Relaxed structures from a DFT study of interstitial O next to interstitial O in Al2O3 (R-3c)

They can include metastable forms, forms that only their symmetry keeps from distorting, and reference structures, such as a clean host or a free molecule. Many lattices were held, and may come from another functional. Learned potentials proposed many of the starting structures, and made any amorphous part.

A supercell with the defect (32 Al and 50 O atoms), relaxed in r2SCAN:
82
Lattice="4.7596 8.2438 0 9.5191 0 0 4.7596 -2.7479 -8.6642" pbc="T T T"
Al 9.729 0.012 -8.561
Al 14.199 0.177 -8.566
Al 16.663 4.114 -8.417
Al 11.887 4.159 -8.412
O 8.004 -0.018 -8.269
O 5.721 -1.165 -8.222
O 10.453 -1.369 -7.602
O 12.647 -0.113 -7.603
O 10.251 1.475 -7.595
O 14.983 1.527 -7.581
O 8.051 2.73 -7.56
O 12.804 2.771 -7.577
O 10.237 4.001 -7.561
O 14.995 4.036 -7.586
O 17.394 5.599 -7.568
O 12.586 5.679 -7.581
O 5.536 -1.45 -6.895
O 7.673 -0.041 -6.94
Al 14.251 5.524 -6.751
Al 11.903 1.366 -6.746
Al 7.025 1.53 -6.597
Al 9.403 5.319 -6.602
Al 14.213 2.778 -6.259
Al 11.895 -1.386 -6.24
Al 9.515 2.679 -6.243
Al 7.105 -1.459 -5.997
O 11.155 0.1 -5.444
O 13.345 1.353 -5.435
O 11.167 2.603 -5.429
O 6.336 2.678 -5.393
O 8.751 4.157 -5.388
O 13.516 4.245 -5.426
O 15.725 5.484 -5.433
O 3.927 -1.552 -5.261
O 8.81 -1.527 -5.346
O 8.593 1.436 -5.294
O 10.952 5.406 -5.263
O 6.392 0.115 -5.185
Al 9.52 -0.004 -4.562
Al 7.112 4.124 -4.557
Al 4.723 -0.016 -4.547
Al 11.89 4.066 -4.545
Al 11.899 1.348 -4.118
Al 14.279 5.491 -4.085
Al 7.148 1.346 -4.005
Al 9.513 5.492 -4.011
O 3.301 -0.002 -3.262
O 10.263 1.224 -3.283
O 12.645 2.85 -3.317
O 5.697 4.125 -3.28
O 10.427 4.114 -3.262
O 8.086 -0.033 -3.215
O 5.502 1.271 -3.237
O 7.856 2.88 -3.249
O 7.857 5.372 -3.219
O 12.629 5.383 -3.237
O 10.246 6.961 -3.181
O 15.018 6.963 -3.249
Al 9.538 2.725 -2.494
Al 4.765 2.751 -2.488
Al 7.143 6.867 -2.414
Al 11.92 6.856 -2.38
Al 4.812 -0.021 -1.954
Al 11.93 4.146 -1.951
Al 9.522 -0.003 -1.936
Al 7.151 4.146 -1.941
O 10.981 2.766 -1.314
O 1.676 -0.149 -1.151
O 4.12 1.46 -1.234
O 8.739 1.52 -1.203
O 4.14 4.067 -1.238
O 6.441 -0.125 -1.07
O 6.303 2.743 -1.11
O 8.791 4.096 -1.106
O 6.427 5.612 -1.066
O 11.193 5.607 -1.063
O 8.604 6.905 -1.073
O 13.374 6.877 -1.054
Al 2.47 1.361 -0.502
Al 7.201 1.343 -0.255
Al 4.772 5.493 -0.258
Al 9.525 5.568 -0.24

A supercell with the defect (32 Al and 50 O atoms), relaxed in HSE06:
82
Lattice="4.7596 8.2438 0 9.5191 0 0 4.7596 -2.7479 -8.6642" pbc="T T T"
Al 9.737 0.012 -8.561
Al 14.199 0.184 -8.567
Al 16.663 4.113 -8.416
Al 11.887 4.159 -8.408
O 5.726 -1.15 -8.209
O 8.022 -0.055 -8.247
O 10.46 -1.371 -7.602
O 12.649 -0.112 -7.602
O 10.253 1.474 -7.594
O 14.978 1.535 -7.582
O 8.05 2.728 -7.561
O 12.802 2.772 -7.576
O 10.235 3.995 -7.56
O 14.995 4.038 -7.587
O 17.394 5.597 -7.568
O 12.59 5.671 -7.581
O 7.652 -0.038 -6.954
O 5.557 -1.482 -6.915
Al 14.251 5.524 -6.755
Al 11.903 1.366 -6.746
Al 7.02 1.535 -6.596
Al 9.399 5.313 -6.602
Al 14.21 2.781 -6.258
Al 11.894 -1.387 -6.239
Al 9.515 2.676 -6.243
Al 7.106 -1.456 -5.991
O 8.811 -1.523 -5.35
O 11.155 0.101 -5.444
O 13.343 1.355 -5.435
O 11.166 2.603 -5.428
O 6.333 2.68 -5.393
O 8.75 4.154 -5.388
O 13.515 4.247 -5.424
O 15.724 5.484 -5.432
O 3.929 -1.552 -5.267
O 8.59 1.433 -5.298
O 10.952 5.409 -5.258
O 6.386 0.117 -5.19
Al 9.521 -0.002 -4.563
Al 7.111 4.124 -4.558
Al 4.72 -0.016 -4.55
Al 11.889 4.067 -4.545
Al 11.899 1.35 -4.118
Al 14.279 5.492 -4.085
Al 7.146 1.345 -4.004
Al 9.513 5.494 -4.009
O 3.299 -0.002 -3.264
O 10.263 1.225 -3.282
O 12.643 2.852 -3.317
O 5.696 4.126 -3.278
O 10.426 4.116 -3.261
O 8.085 -0.033 -3.216
O 5.501 1.273 -3.238
O 7.856 2.879 -3.249
O 7.856 5.373 -3.221
O 12.63 5.385 -3.235
O 10.246 6.964 -3.181
O 15.017 6.965 -3.249
Al 9.54 2.727 -2.494
Al 4.763 2.752 -2.489
Al 7.142 6.868 -2.414
Al 11.919 6.857 -2.381
Al 4.812 -0.019 -1.953
Al 9.52 -0.003 -1.936
Al 7.15 4.147 -1.941
Al 11.932 4.148 -1.949
O 10.982 2.773 -1.308
O 4.118 1.462 -1.24
O 8.743 1.52 -1.2
O 4.139 4.065 -1.232
O 1.673 -0.148 -1.148
O 6.442 -0.124 -1.071
O 6.306 2.743 -1.11
O 8.791 4.099 -1.106
O 6.427 5.613 -1.067
O 11.193 5.61 -1.064
O 8.602 6.906 -1.074
O 13.374 6.877 -1.054
Al 2.467 1.362 -0.507
Al 7.204 1.342 -0.255
Al 4.773 5.493 -0.259
Al 9.524 5.572 -0.241

A supercell with the defect (32 Al and 50 O atoms), relaxed in PBEsol:
82
Lattice="4.7596 8.2438 0 9.5191 0 0 4.7596 -2.7479 -8.6642" pbc="T T T"
Al 9.714 0.011 -8.563
Al 14.205 0.165 -8.572
Al 16.665 4.113 -8.41
Al 11.889 4.159 -8.412
O 7.971 0.027 -8.286
O 5.698 -1.213 -8.228
O 10.446 -1.369 -7.602
O 12.644 -0.116 -7.607
O 10.247 1.476 -7.596
O 14.991 1.514 -7.582
O 8.056 2.732 -7.555
O 12.808 2.768 -7.58
O 10.24 4.007 -7.56
O 14.995 4.031 -7.583
O 17.395 5.603 -7.566
O 12.578 5.692 -7.581
O 5.513 -1.398 -6.878
O 7.725 -0.046 -6.934
Al 11.902 1.363 -6.752
Al 14.25 5.522 -6.751
Al 7.032 1.519 -6.591
Al 9.411 5.332 -6.599
Al 14.217 2.773 -6.257
Al 11.895 -1.386 -6.241
Al 9.517 2.683 -6.241
Al 7.108 -1.46 -5.999
O 11.155 0.101 -5.446
O 13.347 1.349 -5.437
O 11.171 2.602 -5.43
O 6.335 2.674 -5.387
O 8.756 4.16 -5.383
O 13.516 4.245 -5.429
O 15.724 5.483 -5.435
O 3.924 -1.555 -5.253
O 8.812 -1.533 -5.343
O 8.594 1.444 -5.285
O 10.949 5.403 -5.275
O 6.405 0.117 -5.187
Al 4.728 -0.018 -4.552
Al 9.519 -0.005 -4.565
Al 7.113 4.125 -4.561
Al 11.893 4.065 -4.547
Al 11.901 1.346 -4.116
Al 14.279 5.489 -4.081
Al 7.151 1.35 -3.998
Al 9.511 5.487 -4.008
O 3.305 -0.002 -3.259
O 10.264 1.221 -3.283
O 12.646 2.848 -3.314
O 5.699 4.126 -3.28
O 10.432 4.112 -3.262
O 8.088 -0.035 -3.216
O 5.5 1.266 -3.237
O 7.852 2.886 -3.249
O 7.855 5.37 -3.218
O 12.626 5.38 -3.241
O 10.248 6.959 -3.184
O 15.017 6.963 -3.249
Al 9.533 2.725 -2.501
Al 4.77 2.751 -2.49
Al 7.144 6.866 -2.418
Al 11.922 6.854 -2.381
Al 4.811 -0.023 -1.951
Al 9.523 -0.003 -1.933
Al 7.149 4.146 -1.937
Al 11.93 4.14 -1.947
O 10.972 2.755 -1.312
O 1.681 -0.154 -1.155
O 4.124 1.461 -1.223
O 8.731 1.523 -1.212
O 4.144 4.069 -1.246
O 6.44 -0.13 -1.068
O 6.298 2.741 -1.115
O 8.795 4.094 -1.112
O 6.428 5.612 -1.063
O 11.196 5.603 -1.062
O 8.604 6.905 -1.069
O 13.373 6.878 -1.052
Al 2.469 1.358 -0.499
Al 7.196 1.343 -0.257
Al 4.771 5.493 -0.257
Al 9.528 5.562 -0.242

A supercell with the defect (32 Al and 50 O atoms), relaxed in RPBE:
82
Lattice="4.7596 8.2438 0 9.5191 0 0 4.7596 -2.7479 -8.6642" pbc="T T T"
Al 9.603 -0.01 -8.451
Al 14.262 0.055 -8.461
Al 11.894 4.121 -8.415
Al 16.661 4.1 -8.411
O 7.431 0.161 -8.197
O 5.49 -1.78 -8.115
O 10.477 -1.407 -7.599
O 12.642 -0.13 -7.597
O 10.279 1.478 -7.597
O 14.961 1.561 -7.581
O 8.069 2.726 -7.566
O 12.803 2.768 -7.573
O 10.257 3.963 -7.562
O 14.998 4.035 -7.59
O 17.379 5.576 -7.564
O 12.584 5.681 -7.581
O 8.316 -0.15 -7.053
O 5.658 -0.868 -6.962
Al 11.915 1.36 -6.751
Al 7.097 1.416 -6.703
Al 9.487 5.42 -6.71
Al 14.28 5.499 -6.747
Al 11.901 -1.398 -6.254
Al 14.261 2.761 -6.26
Al 9.535 2.715 -6.244
Al 7.205 -1.401 -6.069
O 11.173 0.095 -5.432
O 13.372 1.354 -5.421
O 11.189 2.614 -5.414
O 6.394 2.65 -5.417
O 8.794 4.208 -5.411
O 13.534 4.23 -5.423
O 10.974 5.463 -5.41
O 15.742 5.475 -5.418
O 3.978 -1.53 -5.342
O 8.839 -1.538 -5.323
O 6.474 0.158 -5.291
O 8.63 1.445 -5.3
Al 4.763 -0.013 -4.563
Al 9.545 0.006 -4.551
Al 7.139 4.117 -4.58
Al 11.896 4.094 -4.567
Al 11.913 1.356 -4.105
Al 9.509 5.485 -4.074
Al 14.294 5.473 -4.07
Al 7.161 1.383 -4.041
O 10.269 1.238 -3.26
O 12.636 2.841 -3.255
O 5.69 4.109 -3.261
O 10.435 4.114 -3.271
O 3.315 -0.004 -3.249
O 8.07 -0.032 -3.24
O 5.498 1.263 -3.227
O 7.853 2.884 -3.25
O 7.872 5.369 -3.236
O 12.624 5.369 -3.248
O 10.259 6.964 -3.242
O 15.021 6.957 -3.249
Al 9.499 2.734 -2.459
Al 4.772 2.75 -2.423
Al 7.15 6.845 -2.428
Al 11.906 6.848 -2.392
Al 4.784 -0.013 -1.93
Al 9.5 -0.02 -1.948
Al 7.143 4.119 -1.918
Al 11.907 4.112 -1.934
O 1.671 -0.18 -1.177
O 8.711 1.493 -1.2
O 10.903 2.716 -1.21
O 4.094 4.032 -1.152
O 6.42 -0.139 -1.083
O 4.06 1.472 -1.086
O 6.238 2.732 -1.086
O 8.786 4.032 -1.082
O 6.425 5.593 -1.08
O 11.179 5.584 -1.076
O 8.607 6.882 -1.075
O 13.37 6.859 -1.066
Al 2.37 1.304 -0.43
Al 7.16 1.343 -0.254
Al 4.778 5.483 -0.244
Al 9.515 5.517 -0.239
